Relaxed structures from a DFT study of perovskite SrHfO3 with 1 Hf vacancy and 2 O vacancies in 8 formula units; lowest arrangement found, stress-free

They can include metastable forms, forms that only their symmetry keeps from distorting, and reference structures, such as a clean host or a free molecule. Many lattices were held, and may come from another functional. Learned potentials proposed many of the starting structures, and made any amorphous part.

A crystal, started in the perovskite structure (7 Hf, 22 O and 8 Sr atoms), loosely relaxed in PBEsol with the lattice free:
37
Lattice="8.0927 0.0211 -0.0161 0.0212 8.2116 0.0134 -0.0161 0.0133 8.1086" pbc="T T T"
O 2.583 2.278 0.02
Sr 0.168 4.206 0.075
O 0.096 6.477 1.519
O 6.262 4.134 1.643
Hf 6.052 2.069 1.785
O 2.388 0.049 1.884
O 0.042 1.922 1.929
Hf 6.177 6.21 1.902
Hf 2.082 6.197 1.959
Hf 2.135 2.094 2.063
O 1.835 4.138 2.242
O 6.006 0.07 2.275
O 4.146 6.127 2.303
O 4.2 2.281 2.611
Sr 8.105 8.18 3.812
O 6.6 5.952 3.864
Sr 4.137 8.206 3.901
Sr 4.115 4.331 4.017
O 1.744 6.335 4.022
O 1.949 1.8 4.13
Sr 0.1 4.138 4.285
O 6.384 8.182 5.518
O 4.072 6.509 5.673
O 2.434 4.102 5.837
O 5.719 4.224 5.821
Hf 6.125 6.205 5.896
Hf 2.086 6.209 6.069
Hf 1.929 2.115 6.154
O 0.078 5.871 6.328
O 1.914 0.053 6.405
O 0.109 2.455 6.421
Sr 7.646 0.256 7.604
Sr 4.336 4.109 7.801
O 5.835 6.457 7.963
Sr 3.969 8.141 8.034
O 5.618 1.778 8.084
O 2.479 5.885 8.072

A crystal, started in the perovskite structure (7 Hf, 22 O and 8 Sr atoms), loosely relaxed in PBEsol with the lattice free:
37
Lattice="8.1009 -0.0597 -0.0192 -0.0596 8.1135 -0.0079 -0.0194 -0.008 8.221" pbc="T T T"
Sr 4.273 0.051 0.004
O 0.07 6.525 1.519
O 2.079 4.272 1.624
O 4.221 2.671 1.742
Hf 1.899 6.291 1.825
Hf 2.157 2.199 1.936
Hf 6.124 1.99 1.991
O 2.611 0.143 2.06
O 5.785 0.157 2.241
O 0.071 2.347 2.157
Sr 7.689 7.615 3.702
O 1.77 6.019 3.882
O 2.362 2.334 3.987
O 5.951 2.411 4.004
Sr 4.081 0.214 4.097
Sr 0.047 4.088 4.07
Sr 4.162 4.196 4.128
O 6.322 5.632 4.057
O 4.006 6.391 5.566
O 6.4 0.021 5.795
O 1.617 0.079 5.785
Hf 2.047 2.063 6.046
O 0.021 2.533 5.988
Hf 2.021 6.205 5.982
Hf 6.107 2.072 6.06
Hf 6.024 6.06 6.053
O 4.069 1.652 6.23
O 2.312 4.145 6.2
O 5.636 4.032 6.266
O -0.004 5.881 6.375
Sr 7.992 8.028 7.855
Sr 0.122 4.04 8.042
O 5.576 6.217 7.997
O 2.425 6.411 8.039
O 1.834 1.926 8.118
O 6.362 1.923 8.144
Sr 4.014 4.301 8.057

A crystal, started in the perovskite structure (7 Hf, 22 O and 8 Sr atoms), relaxed in PBEsol with the lattice free:
37
Lattice="8.2333 0.0324 0.0048 0.032 8.1039 0.0848 0.0043 0.0848 8.1035" pbc="T T T"
Sr 4.21 7.792 0.347
Sr 0.341 7.54 0.454
O 4.1 1.892 1.744
O 6.47 8.089 1.693
O 8.207 5.589 1.788
Hf 2.037 1.936 1.931
Hf 6.196 2.017 1.916
O 0.012 2.331 1.995
Hf 6.223 6.004 2.071
O 1.821 0.082 2.205
O 5.96 3.996 2.393
O 4.251 6.237 2.389
O 2.168 2.616 3.818
Sr 8.142 4.08 3.901
Sr 8.203 0.163 4.031
O 6.096 1.678 3.964
Sr 4.193 4.15 4.034
Sr 4.225 8.052 4.01
O 6.568 6.48 4.062
O 2.184 0.148 5.503
O 4.108 6.024 5.618
O 6.351 4.168 5.707
O 8.217 1.999 5.804
O 1.736 4.288 5.795
Hf 2.046 2.203 5.904
Hf 6.142 2.071 6.021
O 4.083 2.49 6.011
Hf 2.126 6.235 6.139
Hf 6.21 6.204 6.061
O 5.746 0.092 6.309
O 0.04 6.467 6.297
O 1.976 2.423 7.984
O 6.226 2.56 8.013
Sr 4.176 4.073 8.03
Sr 8.181 4.115 7.968
O 2.439 6.231 7.994
O 5.914 5.86 8.08

A crystal, started in the perovskite structure (7 Hf, 22 O and 8 Sr atoms), relaxed in r2SCAN+rVV10 with the lattice free:
37
Lattice="8.2401 0.0285 0.0023 0.0282 8.093 0.0813 0.0018 0.0812 8.1035" pbc="T T T"
Sr 4.172 7.804 0.329
Sr 0.301 7.615 0.391
O 6.43 8.087 1.682
O 4.103 1.952 1.767
O 8.223 5.641 1.815
Hf 2.043 1.933 1.936
Hf 6.202 2.025 1.918
O 0.016 2.298 2.001
Hf 6.228 6.006 2.054
O 1.869 0.075 2.179
O 4.24 6.171 2.344
O 6.014 3.998 2.393
O 2.156 2.591 3.833
Sr 8.161 4.084 3.903
Sr 8.216 0.138 4.005
O 6.094 1.679 3.967
Sr 4.209 4.111 4.013
Sr 4.219 8.024 3.984
O 6.513 6.491 4.052
O 2.202 0.129 5.512
O 4.104 5.986 5.634
O 6.371 4.151 5.7
O 8.225 1.945 5.832
O 1.725 4.259 5.821
Hf 2.048 2.181 5.911
Hf 6.149 2.059 6.027
O 4.084 2.465 6.026
Hf 6.202 6.187 6.048
Hf 2.118 6.209 6.132
O 0.033 6.453 6.244
O 5.786 8.175 6.411
O 1.971 2.371 7.991
O 6.234 2.552 8.018
Sr 4.161 4.09 8.049
Sr 8.194 4.133 7.972
O 2.396 6.213 7.989
O 5.951 5.838 8.07

A crystal, started in the perovskite structure (7 Hf, 22 O and 8 Sr atoms), relaxed in LDA with the lattice free:
37
Lattice="8.1657 0.0372 0.0021 0.0368 8.0191 0.0854 0.0018 0.0853 8.0257" pbc="T T T"
Sr 4.167 7.711 0.356
Sr 0.353 7.475 0.452
O 4.073 1.902 1.72
O 6.418 8.004 1.655
O 8.159 5.539 1.773
Hf 2.029 1.924 1.914
Hf 6.15 1.999 1.895
O 0.018 2.29 1.982
Hf 6.183 5.943 2.048
O 1.841 0.074 2.183
O 5.944 3.956 2.401
O 4.215 6.149 2.359
O 2.152 2.606 3.787
O 6.037 1.639 3.926
Sr 8.085 4.04 3.861
Sr 8.145 0.166 3.981
Sr 4.166 4.101 3.984
O 6.505 6.449 4.02
Sr 4.194 7.958 3.968
O 2.171 0.146 5.431
O 6.312 4.129 5.632
O 4.071 5.946 5.559
O 8.144 1.962 5.746
Hf 2.029 2.179 5.848
O 1.68 4.242 5.751
Hf 6.086 2.05 5.964
O 4.046 2.493 5.959
Hf 6.156 6.146 6.002
Hf 2.105 6.169 6.074
O 0.035 6.427 6.239
O 5.647 0.095 6.269
O 1.955 2.403 7.908
O 6.178 2.564 7.935
Sr 8.119 4.086 7.877
O 2.417 6.165 7.922
Sr 4.128 4.042 7.961
O 5.871 5.784 8.004
